Relaxed structures from a DFT study of these cases:
- HfCl4 adsorbed on a full inhibitor layer of butanethiol (bound by BuSH + OH* → C4H9S* + H2O; 5.6 per nm²) on Cu2O(100) with 5.6 bridging OH per nm² (a model of copper's native oxide)
- the reaction [C4H9S]* + HfCl4 → Cl* + [C4H9S]HfCl3 at a full inhibitor layer of butanethiol (bound by BuSH + OH* → C4H9S* + H2O; 5.6 per nm²) on Cu2O(100) with 5.6 bridging OH per nm² (a model of copper's native oxide)
- the reaction HfCl4 → HfCl3* + Cl* at a full inhibitor layer of butanethiol (bound by BuSH + OH* → C4H9S* + H2O; 5.6 per nm²) on Cu2O(100) with 5.6 bridging OH per nm² (a model of copper's native oxide)
- HfCl4 adsorbed on a full inhibitor layer of butanethiol (bound by BuSH + OH* → C4H9S* + H2O; 5.6 per nm²), less one molecule per cell, on Cu2O(100) with 5.6 bridging OH per nm² (a model of copper's native oxide)
- the reaction HfCl4 → HfCl3* + Cl* at a full inhibitor layer of butanethiol (bound by BuSH + OH* → C4H9S* + H2O; 5.6 per nm²), less one molecule per cell, on Cu2O(100) with 5.6 bridging OH per nm² (a model of copper's native oxide)
- the reaction O-H* + HfCl4 → O-HfCl3* + HCl at a full inhibitor layer of butanethiol (bound by BuSH + OH* → C4H9S* + H2O; 5.6 per nm²), less one molecule per cell, on Cu2O(100) with 5.6 bridging OH per nm² (a model of copper's native oxide)
- the reaction [C4H9S]* + HfCl4 → Cl* + [C4H9S]HfCl3 at a full inhibitor layer of butanethiol (bound by BuSH + OH* → C4H9S* + H2O; 5.6 per nm²), less one molecule per cell, on Cu2O(100) with 5.6 bridging OH per nm² (a model of copper's native oxide)

They can include metastable forms and reference structures, such as a clean host or a free molecule. Learned potentials proposed many of the starting structures, and made any amorphous part.

A slab (C28Cl4Cu64H72HfO33S7), relaxed in r2SCAN+rVV10 with the first 56 atoms held:
209
Lattice="11.9648 0 0 0 11.9648 0 0 0 32.5" pbc="T T F"
H 2.984 0.804 6.008
H 8.967 0.816 6.012
H 5.975 3.802 6.002
H 11.955 3.81 6.005
H 2.991 6.791 6.003
H 8.97 6.787 6
H 5.982 9.79 6.003
H 11.963 9.783 6.015
O 5.976 2.989 6.521
O 11.957 2.994 6.521
O 2.989 5.976 6.522
O 8.971 5.975 6.521
O 5.98 8.975 6.521
O 11.962 8.967 6.53
O 2.984 11.954 6.526
O 8.966 11.963 6.525
Cu 1.565 0.014 7.71
Cu 4.402 0.014 7.711
Cu 7.549 0.019 7.711
Cu 10.384 0.017 7.71
Cu 1.411 3.013 7.706
Cu 4.558 3.011 7.706
Cu 7.394 3.013 7.707
Cu 10.54 3.014 7.707
Cu 1.57 6.001 7.707
Cu 4.406 5.999 7.708
Cu 7.552 5.999 7.706
Cu 10.388 6.001 7.708
Cu 1.416 8.988 7.714
Cu 4.563 8.997 7.707
Cu 7.397 8.995 7.708
Cu 10.542 8.988 7.713
O 5.975 0.001 8.656
O 2.984 2.989 8.651
O 8.967 2.991 8.653
O 5.98 5.982 8.652
O 11.962 5.983 8.652
O 2.992 8.972 8.655
O 8.968 8.971 8.656
O 11.957 11.963 8.655
Cu 2.983 1.487 9.713
Cu 5.978 1.505 9.71
Cu 8.969 1.488 9.714
Cu 11.959 1.503 9.708
Cu 2.985 4.491 9.708
Cu 5.98 4.481 9.716
Cu 8.97 4.493 9.71
Cu 11.96 4.482 9.714
Cu 2.989 7.469 9.715
Cu 5.978 7.486 9.708
Cu 8.969 7.469 9.718
Cu 11.961 7.485 9.71
Cu 2.986 10.476 9.71
Cu 5.977 10.463 9.717
Cu 8.969 10.476 9.71
Cu 11.958 10.46 9.715
O 5.938 2.99 10.782
O 11.946 2.99 10.782
O 3.007 5.978 10.792
O 8.988 5.978 10.791
O 0.032 8.97 10.799
O 5.981 8.969 10.797
O 2.985 11.962 10.795
O 8.988 11.962 10.787
Cu 7.435 2.989 11.839
Cu 10.49 5.992 11.847
Cu 1.461 2.976 11.859
Cu 4.447 2.972 11.857
Cu 10.462 2.982 11.856
Cu 1.534 5.989 11.886
Cu 4.503 5.977 11.86
Cu 7.515 5.972 11.885
Cu 1.524 8.993 11.876
Cu 4.519 8.98 11.913
Cu 7.488 8.966 11.852
Cu 10.511 8.973 11.88
Cu 7.511 11.947 11.871
Cu 1.514 11.96 11.893
Cu 4.481 11.954 11.859
Cu 10.474 11.959 11.862
O 11.962 0.002 12.921
O 2.946 2.955 12.913
O 8.939 2.979 12.871
O 0.015 6 12.908
O 6.003 5.973 12.915
O 8.992 8.98 12.902
O 5.994 11.937 12.894
O 3.008 9.018 12.955
Cu 6.027 1.552 13.828
Cu 5.983 4.377 13.831
Cu 9.187 4.545 13.836
Cu 3.111 1.393 13.921
Cu 9.095 1.411 13.851
Cu 0.14 1.564 13.927
Cu 0.109 4.416 13.891
Cu 3.135 4.534 13.887
Cu 3.15 7.411 13.895
Cu 9.113 7.407 13.896
Cu 0.189 7.552 13.918
Cu 6.129 7.569 13.882
Cu 0.178 10.406 13.911
Cu 6.148 10.378 13.9
Cu 9.059 10.55 13.913
Cu 3.177 10.59 13.96
O 6.046 2.96 15.028
S 9.478 0.035 15.422
S 0.562 3.012 15.429
S 9.491 5.947 15.403
S 3.623 5.961 15.388
S 0.602 8.988 15.436
S 6.613 8.965 15.421
S 3.63 0.05 15.496
H 5.206 2.93 15.507
H 7.106 5.959 15.792
H 10.222 2.781 16.146
H 10.229 8.834 16.067
H 7.141 11.896 16.096
H 1.348 5.755 16.2
H 4.306 8.795 16.153
H 1.321 11.823 16.214
C 7.976 5.828 16.443
H 7.893 3.69 16.497
C 8.073 0.178 16.612
C 11.153 9.025 16.618
C 2.259 0.075 16.73
C 11.15 3.051 16.655
C 2.306 5.982 16.674
C 5.248 9.023 16.659
H 8.029 1.229 16.906
H 11.063 4.092 16.978
H 2.261 7.006 17.05
H 11.102 10.047 17.001
H 5.199 10.058 16.999
H 2.21 1.103 17.098
H 8.007 6.687 17.116
C 7.868 4.524 17.207
H 5.742 4.731 17.284
H 11.366 7.008 17.298
H 2.654 3.981 17.36
H 5.426 7.04 17.446
H 11.437 1.09 17.468
H 2.522 10.042 17.458
H 8.297 10.196 17.469
C 11.341 8.014 17.731
C 11.439 2.127 17.822
C 2.63 4.995 17.78
C 5.506 8.069 17.81
C 8.302 11.237 17.809
H 6.231 2.34 17.879
H 8.717 4.406 17.888
C 2.51 11.06 17.86
C 6.553 4.484 17.979
H 0.482 2.328 18.201
H 3.633 5.201 18.169
H 9.257 8.091 18.237
H 0.344 8.173 18.221
H 6.535 8.196 18.167
H 9.3 11.426 18.224
H 3.5 11.244 18.293
H 0.618 4.85 18.533
H 0.46 11.024 18.508
H 6.254 11.305 18.476
H 9.427 2.074 18.594
C 6.259 3.14 18.625
H 3.512 8.193 18.605
H 6.555 5.27 18.743
C 10.22 8.103 18.761
C 1.621 5.059 18.921
C 7.256 11.433 18.902
C 10.438 2.292 18.96
C 4.541 8.295 18.967
C 1.45 11.178 18.951
H 5.287 3.156 19.123
H 1.449 0.238 19.337
H 7.299 0.501 19.263
H 10.426 3.341 19.28
H 10.169 6.002 19.275
H 1.586 6.082 19.315
H 10.27 9.071 19.273
H 4.635 9.329 19.317
H 7.023 2.878 19.366
H 2.02 3.063 19.673
H 7.441 9.438 19.736
H 4.626 6.302 19.82
C 10.264 6.97 19.776
H 1.591 9.166 19.76
H 10.74 0.345 19.876
C 1.96 4.09 20.044
C 4.771 7.339 20.129
C 1.651 10.202 20.103
C 7.452 10.477 20.072
C 10.76 1.402 20.154
H 11.209 6.966 20.324
H 11.757 1.619 20.545
H 2.928 4.335 20.487
H 9.454 7.051 20.504
H 5.79 7.426 20.516
H 2.63 10.335 20.568
H 8.411 10.653 20.565
Cl 4.178 0.944 20.768
H 1.211 4.115 20.839
H 6.666 10.593 20.821
H 0.891 10.342 20.875
H 10.044 1.548 20.963
H 4.083 7.54 20.954
Cl 5.39 4.339 22.071
Cl 7.571 1.306 22.391
Hf 5.398 2.057 22.376
Cl 4.477 1.594 24.429

A slab (C28Cl4Cu64H72HfO33S7), relaxed in r2SCAN+rVV10 with the first 56 atoms held:
209
Lattice="11.9648 0 0 0 11.9648 0 0 0 32.5" pbc="T T F"
H 2.984 0.804 6.008
H 8.967 0.816 6.012
H 5.975 3.802 6.002
H 11.955 3.81 6.005
H 2.991 6.791 6.003
H 8.97 6.787 6
H 5.982 9.79 6.003
H 11.963 9.783 6.015
O 5.976 2.989 6.521
O 11.957 2.994 6.521
O 2.989 5.976 6.522
O 8.971 5.975 6.521
O 5.98 8.975 6.521
O 11.962 8.967 6.53
O 2.984 11.954 6.526
O 8.966 11.963 6.525
Cu 1.565 0.014 7.71
Cu 4.402 0.014 7.711
Cu 7.549 0.019 7.711
Cu 10.384 0.017 7.71
Cu 1.411 3.013 7.706
Cu 4.558 3.011 7.706
Cu 7.394 3.013 7.707
Cu 10.54 3.014 7.707
Cu 1.57 6.001 7.707
Cu 4.406 5.999 7.708
Cu 7.552 5.999 7.706
Cu 10.388 6.001 7.708
Cu 1.416 8.988 7.714
Cu 4.563 8.997 7.707
Cu 7.397 8.995 7.708
Cu 10.542 8.988 7.713
O 5.975 0.001 8.656
O 2.984 2.989 8.651
O 8.967 2.991 8.653
O 5.98 5.982 8.652
O 11.962 5.983 8.652
O 2.992 8.972 8.655
O 8.968 8.971 8.656
O 11.957 11.963 8.655
Cu 2.983 1.487 9.713
Cu 5.978 1.505 9.71
Cu 8.969 1.488 9.714
Cu 11.959 1.503 9.708
Cu 2.985 4.491 9.708
Cu 5.98 4.481 9.716
Cu 8.97 4.493 9.71
Cu 11.96 4.482 9.714
Cu 2.989 7.469 9.715
Cu 5.978 7.486 9.708
Cu 8.969 7.469 9.718
Cu 11.961 7.485 9.71
Cu 2.986 10.476 9.71
Cu 5.977 10.463 9.717
Cu 8.969 10.476 9.71
Cu 11.958 10.46 9.715
O 5.93 2.99 10.781
O 11.948 2.991 10.784
O 2.991 5.978 10.793
O 8.998 5.978 10.792
O 0.037 8.97 10.798
O 5.994 8.969 10.796
O 2.986 11.962 10.794
O 8.995 11.962 10.785
Cu 7.434 2.988 11.826
Cu 1.517 0.003 11.892
Cu 1.456 2.98 11.871
Cu 4.439 2.971 11.858
Cu 10.466 2.99 11.86
Cu 1.523 5.991 11.895
Cu 4.492 5.98 11.853
Cu 7.521 5.978 11.883
Cu 10.488 5.99 11.866
Cu 7.5 8.948 11.854
Cu 1.537 8.995 11.866
Cu 4.531 8.978 11.909
Cu 10.517 8.959 11.879
Cu 4.481 11.941 11.859
Cu 7.518 11.926 11.868
Cu 10.479 11.958 11.863
O 0.002 0.02 12.922
O 2.944 2.955 12.923
O 8.936 2.986 12.864
O 0.012 6 12.932
O 5.999 5.981 12.9
O 9.005 8.943 12.907
O 3.021 9.03 12.947
O 6 11.892 12.886
Cu 9.096 1.414 13.838
Cu 6.025 1.516 13.801
Cu 5.986 4.372 13.796
Cu 9.155 4.55 13.84
Cu 3.137 1.389 13.922
Cu 0.117 1.58 13.937
Cu 0.09 4.41 13.909
Cu 3.159 4.529 13.897
Cu 3.155 7.419 13.889
Cu 9.052 7.375 13.918
Cu 0.272 7.551 13.922
Cu 6.113 7.564 13.891
Cu 6.162 10.349 13.916
Cu 0.27 10.436 13.907
Cu 9.048 10.525 13.897
Cu 3.163 10.601 13.964
O 6.032 2.941 14.976
S 9.484 0.02 15.39
H 5.188 2.911 15.449
S 9.409 5.925 15.442
S 3.645 5.973 15.384
S 6.601 8.942 15.449
S 0.704 9.006 15.417
S 3.636 0.052 15.508
S 0.535 3.011 15.458
H 7.015 5.884 15.775
H 10.322 8.908 16.003
H 7.16 11.858 16.099
H 10.192 2.766 16.152
H 1.378 5.735 16.2
H 4.295 8.769 16.188
H 1.327 11.838 16.223
C 7.873 5.761 16.442
H 7.811 3.621 16.471
C 8.098 0.148 16.6
C 11.241 9.047 16.579
C 2.262 0.108 16.738
C 11.113 3.043 16.671
C 2.332 5.982 16.673
C 5.236 9.012 16.688
H 8.049 1.197 16.898
H 11.013 4.083 16.989
H 2.271 7.008 17.042
H 5.182 10.053 17.012
H 11.214 10.053 17.004
H 2.205 1.144 17.078
H 7.87 6.61 17.128
H 11.462 7.005 17.148
C 7.774 4.446 17.189
H 5.643 4.614 17.264
H 2.753 3.997 17.367
H 8.348 10.165 17.448
H 11.407 1.088 17.494
H 5.443 7.043 17.507
H 2.529 10.095 17.517
C 11.374 7.978 17.642
C 11.389 2.125 17.846
C 2.67 5.008 17.786
C 8.362 11.206 17.789
H 6.169 2.242 17.873
H 8.62 4.328 17.873
C 5.509 8.079 17.853
C 2.513 11.123 17.893
C 6.458 4.386 17.96
H 9.254 8.03 17.969
H 0.421 2.338 18.249
H 3.65 5.258 18.206
H 0.329 8.127 18.218
H 6.538 8.228 18.205
H 9.372 11.396 18.172
H 3.503 11.32 18.322
H 0.647 4.762 18.476
H 0.461 11.113 18.54
H 6.34 11.233 18.534
H 9.358 2.064 18.557
C 6.203 3.04 18.619
C 10.166 7.956 18.572
H 6.447 5.179 18.716
H 3.518 8.168 18.67
H 10.104 5.802 18.751
C 1.626 5.021 18.896
C 7.354 11.4 18.917
C 10.354 2.282 18.957
C 4.549 8.307 19.015
C 1.453 11.263 18.982
H 5.252 3.033 19.159
H 10.172 8.837 19.224
H 7.383 0.477 19.251
H 6.992 2.796 19.336
H 10.33 3.331 19.279
H 1.528 6.04 19.289
H 4.619 9.352 19.336
H 1.458 0.326 19.359
C 10.118 6.683 19.4
H 2.121 3.051 19.657
H 1.606 9.255 19.79
H 7.598 9.429 19.8
H 10.662 0.338 19.875
H 4.687 6.341 19.928
C 1.974 4.068 20.031
H 9.237 6.64 20.043
H 11.019 6.592 20.018
C 1.646 10.291 20.137
C 7.626 10.48 20.1
C 10.632 1.393 20.162
C 4.822 7.391 20.2
H 2.9 4.372 20.527
H 8.617 10.672 20.521
H 11.596 1.637 20.615
H 5.849 7.51 20.558
H 2.616 10.435 20.62
H 1.186 4.034 20.787
H 9.863 1.509 20.929
H 0.872 10.416 20.897
H 6.894 10.619 20.898
H 4.152 7.607 21.034
Cl 1.119 7.115 22.07
Cl 10.296 4.524 22.261
Cl 9.498 8.281 22.546
Hf 11.021 6.6 22.963
Cl 11.283 6.482 25.243

A slab (C28Cl4Cu64H72HfO33S7), relaxed in r2SCAN+rVV10 with the first 56 atoms held:
209
Lattice="11.9648 0 0 0 11.9648 0 0 0 32.5" pbc="T T F"
H 2.984 0.804 6.008
H 8.967 0.816 6.012
H 5.975 3.802 6.002
H 11.955 3.81 6.005
H 2.991 6.791 6.003
H 8.97 6.787 6
H 5.982 9.79 6.003
H 11.963 9.783 6.015
O 5.976 2.989 6.521
O 11.957 2.994 6.521
O 2.989 5.976 6.522
O 8.971 5.975 6.521
O 5.98 8.975 6.521
O 11.962 8.967 6.53
O 2.984 11.954 6.526
O 8.966 11.963 6.525
Cu 1.565 0.014 7.71
Cu 4.402 0.014 7.711
Cu 7.549 0.019 7.711
Cu 10.384 0.017 7.71
Cu 1.411 3.013 7.706
Cu 4.558 3.011 7.706
Cu 7.394 3.013 7.707
Cu 10.54 3.014 7.707
Cu 1.57 6.001 7.707
Cu 4.406 5.999 7.708
Cu 7.552 5.999 7.706
Cu 10.388 6.001 7.708
Cu 1.416 8.988 7.714
Cu 4.563 8.997 7.707
Cu 7.397 8.995 7.708
Cu 10.542 8.988 7.713
O 5.975 0.001 8.656
O 2.984 2.989 8.651
O 8.967 2.991 8.653
O 5.98 5.982 8.652
O 11.962 5.983 8.652
O 2.992 8.972 8.655
O 8.968 8.971 8.656
O 11.957 11.963 8.655
Cu 2.983 1.487 9.713
Cu 5.978 1.505 9.71
Cu 8.969 1.488 9.714
Cu 11.959 1.503 9.708
Cu 2.985 4.491 9.708
Cu 5.98 4.481 9.716
Cu 8.97 4.493 9.71
Cu 11.96 4.482 9.714
Cu 2.989 7.469 9.715
Cu 5.978 7.486 9.708
Cu 8.969 7.469 9.718
Cu 11.961 7.485 9.71
Cu 2.986 10.476 9.71
Cu 5.977 10.463 9.717
Cu 8.969 10.476 9.71
Cu 11.958 10.46 9.715
O 0.032 2.989 10.785
O 5.92 2.991 10.782
O 3.039 5.978 10.793
O 8.966 5.98 10.787
O 0.03 8.969 10.797
O 5.97 8.97 10.797
O 2.983 11.961 10.796
O 8.988 11.962 10.792
Cu 7.431 2.975 11.815
Cu 10.492 2.971 11.83
Cu 10.482 5.963 11.819
Cu 1.515 0.005 11.9
Cu 7.502 0.002 11.87
Cu 10.482 0.005 11.861
Cu 1.505 2.978 11.878
Cu 4.456 2.98 11.89
Cu 1.55 5.962 11.861
Cu 4.521 5.968 11.882
Cu 7.505 5.98 11.896
Cu 1.52 8.958 11.878
Cu 4.509 8.966 11.915
Cu 7.475 8.992 11.852
Cu 10.507 8.997 11.875
Cu 4.472 11.963 11.87
O 8.954 2.951 12.819
O 0.003 0.026 12.933
O 5.987 0.01 12.902
O 0.019 5.932 12.86
O 8.984 9.039 12.893
O 2.974 2.971 12.965
O 6.013 5.973 12.952
O 3.002 8.958 12.96
Cu 9.149 4.502 13.81
Cu 9.114 7.435 13.832
Cu 9.121 1.422 13.852
Cu 0.174 1.582 13.947
Cu 6.071 1.571 13.867
Cu 0.19 4.393 13.891
Cu 6.08 4.374 13.868
Cu 3.236 7.375 13.925
Cu 0.135 7.488 13.869
Cu 6.135 7.574 13.915
Cu 0.159 10.396 13.879
Cu 6.156 10.414 13.904
Cu 9.08 10.598 13.917
Cu 3.138 1.401 13.961
Cu 3.196 4.537 13.957
Cu 3.167 10.531 13.957
O 6.213 2.968 15.075
S 9.496 5.953 15.312
S 9.527 0.072 15.432
S 0.653 3.02 15.448
S 3.73 5.96 15.45
S 0.559 8.929 15.366
S 6.636 9.004 15.422
S 3.579 11.957 15.497
H 5.42 2.969 15.627
H 7.125 5.863 15.822
H 10.2 8.761 16.046
H 1.24 11.812 16.139
H 7.203 11.863 16.138
H 10.309 2.892 16.173
H 4.351 8.845 16.226
H 1.45 5.813 16.261
C 8.035 5.904 16.428
C 8.133 0.183 16.638
C 11.135 8.967 16.574
C 11.249 3.123 16.678
C 2.41 6.037 16.732
C 5.306 9.094 16.697
C 2.172 11.961 16.691
H 8.053 3.8 16.829
H 8.052 1.234 16.929
H 11.084 9.993 16.944
H 11.209 4.168 16.996
H 8.033 6.86 16.954
H 5.261 10.141 17.005
H 2.153 1.004 17.112
H 2.381 7.074 17.076
H 11.348 6.96 17.289
H 2.278 9.918 17.341
C 8.098 4.739 17.393
H 11.494 1.159 17.499
H 2.667 4.052 17.508
H 5.539 7.139 17.539
H 8.432 10.21 17.491
C 11.362 7.976 17.699
H 6.002 4.797 17.845
C 2.353 10.92 17.779
C 8.431 11.253 17.827
C 11.49 2.196 17.854
H 9.054 4.753 17.926
C 2.707 5.084 17.877
C 5.604 8.18 17.871
H 0.394 8.128 18.129
H 3.728 5.252 18.239
H 6.636 8.34 18.207
H 3.359 11.005 18.2
H 9.445 11.464 18.189
H 0.518 2.389 18.277
H 9.312 8.037 18.339
C 6.951 4.801 18.394
H 9.442 2.176 18.505
H 0.319 10.931 18.493
H 6.43 11.225 18.622
H 0.702 5.127 18.661
H 3.62 8.289 18.695
C 10.308 8.113 18.792
C 10.43 2.369 18.936
H 6.897 2.694 18.889
H 6.994 5.757 18.927
C 1.326 11.087 18.896
C 1.725 5.268 19.03
C 4.653 8.417 19.039
C 7.447 11.425 18.978
H 1.346 0.16 19.248
H 10.366 9.119 19.223
H 7.453 0.507 19.306
H 10.418 3.416 19.262
C 6.972 3.659 19.397
H 1.778 6.306 19.381
H 4.735 9.461 19.364
Cl 4.189 1.312 19.503
H 10.362 6.059 19.483
H 1.507 9.101 19.765
H 10.68 0.416 19.853
H 1.892 3.281 19.872
H 4.804 6.446 19.942
C 10.452 7.07 19.891
H 7.767 9.466 19.854
H 7.898 3.66 19.979
C 10.656 1.47 20.142
H 6.138 3.732 20.097
C 1.559 10.148 20.072
C 1.984 4.321 20.193
C 4.916 7.496 20.223
C 7.779 10.517 20.154
H 11.428 7.142 20.378
H 2.553 10.298 20.506
H 8.776 10.734 20.545
H 11.609 1.698 20.624
H 2.994 4.46 20.592
H 5.932 7.629 20.605
H 9.685 7.189 20.659
H 9.866 1.594 20.887
H 0.821 10.304 20.861
H 1.276 4.481 21.009
H 4.223 7.699 21.044
H 7.067 10.637 20.971
Hf 3.953 1.092 21.782
Cl 1.749 1.263 22.414
Cl 4.743 11.007 22.475
Cl 5.16 2.753 22.82

A slab (C28Cu64H72O33S7), relaxed in r2SCAN+rVV10 with the first 56 atoms held:
204
Lattice="11.9648 0 0 0 11.9648 0 0 0 27.5" pbc="T T F"
H 2.984 0.804 6.008
H 8.967 0.816 6.012
H 5.975 3.802 6.002
H 11.955 3.81 6.005
H 2.991 6.791 6.003
H 8.97 6.787 6
H 5.982 9.79 6.003
H 11.963 9.783 6.015
O 5.976 2.989 6.521
O 11.957 2.994 6.521
O 2.989 5.976 6.522
O 8.971 5.975 6.521
O 5.98 8.975 6.521
O 11.962 8.967 6.53
O 2.984 11.954 6.526
O 8.966 11.963 6.525
Cu 1.565 0.014 7.71
Cu 4.402 0.014 7.711
Cu 7.549 0.019 7.711
Cu 10.384 0.017 7.71
Cu 1.411 3.013 7.706
Cu 4.558 3.011 7.706
Cu 7.394 3.013 7.707
Cu 10.54 3.014 7.707
Cu 1.57 6.001 7.706
Cu 4.406 5.999 7.708
Cu 7.552 5.999 7.706
Cu 10.388 6.001 7.708
Cu 1.416 8.988 7.714
Cu 4.563 8.997 7.706
Cu 7.397 8.995 7.708
Cu 10.542 8.988 7.713
O 5.975 0.001 8.656
O 2.984 2.989 8.651
O 8.967 2.991 8.653
O 5.98 5.982 8.652
O 11.962 5.983 8.652
O 2.992 8.972 8.655
O 8.968 8.971 8.656
O 11.957 11.963 8.655
Cu 2.983 1.487 9.713
Cu 5.978 1.505 9.71
Cu 8.969 1.488 9.714
Cu 11.959 1.503 9.708
Cu 2.985 4.491 9.708
Cu 5.98 4.481 9.716
Cu 8.97 4.493 9.71
Cu 11.96 4.482 9.714
Cu 2.989 7.469 9.715
Cu 5.978 7.486 9.708
Cu 8.969 7.469 9.718
Cu 11.961 7.485 9.71
Cu 2.986 10.476 9.71
Cu 5.977 10.463 9.717
Cu 8.969 10.476 9.71
Cu 11.958 10.46 9.715
O 0.018 2.99 10.784
O 5.952 2.991 10.783
O 3.005 5.977 10.79
O 8.986 5.979 10.793
O 0.011 8.97 10.796
O 5.988 8.969 10.795
O 2.977 11.962 10.795
O 8.977 11.962 10.792
Cu 7.469 2.983 11.817
Cu 1.495 2.975 11.87
Cu 4.479 2.971 11.878
Cu 10.499 2.976 11.857
Cu 1.527 5.981 11.876
Cu 4.503 5.969 11.854
Cu 7.508 5.977 11.882
Cu 10.486 5.989 11.851
Cu 1.509 8.985 11.861
Cu 4.519 8.983 11.9
Cu 7.485 8.969 11.863
Cu 10.497 8.98 11.884
Cu 1.501 11.963 11.889
Cu 4.472 11.957 11.861
Cu 7.496 11.95 11.877
Cu 10.464 11.952 11.869
O 11.955 0.001 12.929
O 2.979 2.953 12.932
O 8.973 2.956 12.861
O 0.015 5.985 12.909
O 5.998 5.971 12.916
O 2.999 9.013 12.926
O 8.986 8.994 12.917
O 5.979 11.94 12.906
Cu 6.109 1.548 13.849
Cu 6.103 4.375 13.834
Cu 9.205 4.522 13.834
Cu 3.196 1.406 13.946
Cu 9.101 1.384 13.851
Cu 0.151 1.557 13.939
Cu 0.138 4.404 13.892
Cu 3.23 4.509 13.917
Cu 3.193 7.423 13.885
Cu 9.11 7.403 13.881
Cu 0.227 7.537 13.913
Cu 6.106 7.563 13.894
Cu 0.21 10.399 13.91
Cu 6.139 10.371 13.903
Cu 9.057 10.562 13.931
Cu 3.166 10.557 13.965
O 6.316 2.965 15.022
H 7.244 2.965 15.296
S 9.492 0.035 15.448
S 0.598 3.007 15.435
S 9.502 5.946 15.388
S 3.723 5.983 15.364
S 0.658 8.973 15.424
S 6.614 8.962 15.427
S 3.661 0.013 15.483
H 7.118 5.789 15.789
H 10.3 8.745 16.092
H 7.165 11.813 16.143
H 10.265 2.79 16.159
H 1.463 5.73 16.198
H 4.317 8.783 16.183
H 1.353 11.819 16.21
C 7.995 5.848 16.442
C 8.094 0.124 16.65
C 11.224 8.986 16.624
C 2.293 0.086 16.718
C 11.193 3.064 16.666
C 2.42 5.981 16.663
C 5.26 9.028 16.677
H 8.234 3.751 16.853
H 8.015 1.169 16.96
H 11.107 4.108 16.979
H 7.937 6.798 16.974
H 2.354 7.007 17.033
H 11.14 10.013 16.986
H 5.204 10.068 17.002
H 2.248 1.124 17.052
H 11.546 6.996 17.348
H 2.829 3.994 17.356
H 5.892 4.539 17.423
C 8.028 4.678 17.404
H 11.501 1.113 17.495
H 5.495 7.059 17.487
H 2.593 10.079 17.504
H 8.391 10.145 17.495
C 11.467 2.15 17.844
C 2.775 5.008 17.771
C 11.478 8.011 17.756
C 5.538 8.094 17.84
C 8.376 11.185 17.838
C 2.543 11.106 17.878
H 8.86 4.794 18.108
C 6.707 4.544 18.155
H 3.774 5.242 18.155
H 0.481 8.231 18.222
H 6.559 8.261 18.209
H 9.38 11.402 18.223
H 0.491 2.376 18.261
H 9.411 7.884 18.33
H 3.519 11.331 18.326
H 6.66 2.396 18.366
H 9.425 2.067 18.515
H 0.771 4.809 18.527
H 0.488 10.974 18.494
H 3.534 8.126 18.62
H 6.353 11.16 18.576
H 6.566 5.429 18.784
C 10.379 8.068 18.812
C 10.411 2.298 18.935
C 1.768 5.051 18.914
C 1.457 11.217 18.944
C 6.629 3.284 19.002
C 4.552 8.3 18.986
C 7.36 11.353 18.963
H 10.325 9.082 19.224
H 1.382 0.294 19.274
H 7.36 0.43 19.299
H 10.364 3.347 19.251
H 1.7 6.075 19.301
H 4.583 9.348 19.302
H 10.643 6.044 19.542
H 5.698 3.243 19.574
H 2.226 3.073 19.678
H 7.461 3.224 19.71
H 7.663 9.39 19.842
H 10.727 0.362 19.867
H 4.741 6.345 19.915
C 10.595 7.063 19.935
H 1.753 9.268 19.86
C 2.131 4.099 20.045
C 10.673 1.416 20.148
C 7.647 10.439 20.147
C 4.826 7.401 20.183
C 1.701 10.32 20.15
H 3.089 4.375 20.493
H 11.535 7.256 20.458
H 11.621 1.677 20.625
H 5.835 7.563 20.572
H 2.644 10.571 20.642
H 8.622 10.667 20.586
H 9.788 7.102 20.67
H 1.378 4.105 20.835
H 9.882 1.523 20.894
H 0.902 10.423 20.888
H 6.895 10.549 20.93
H 4.121 7.595 20.995
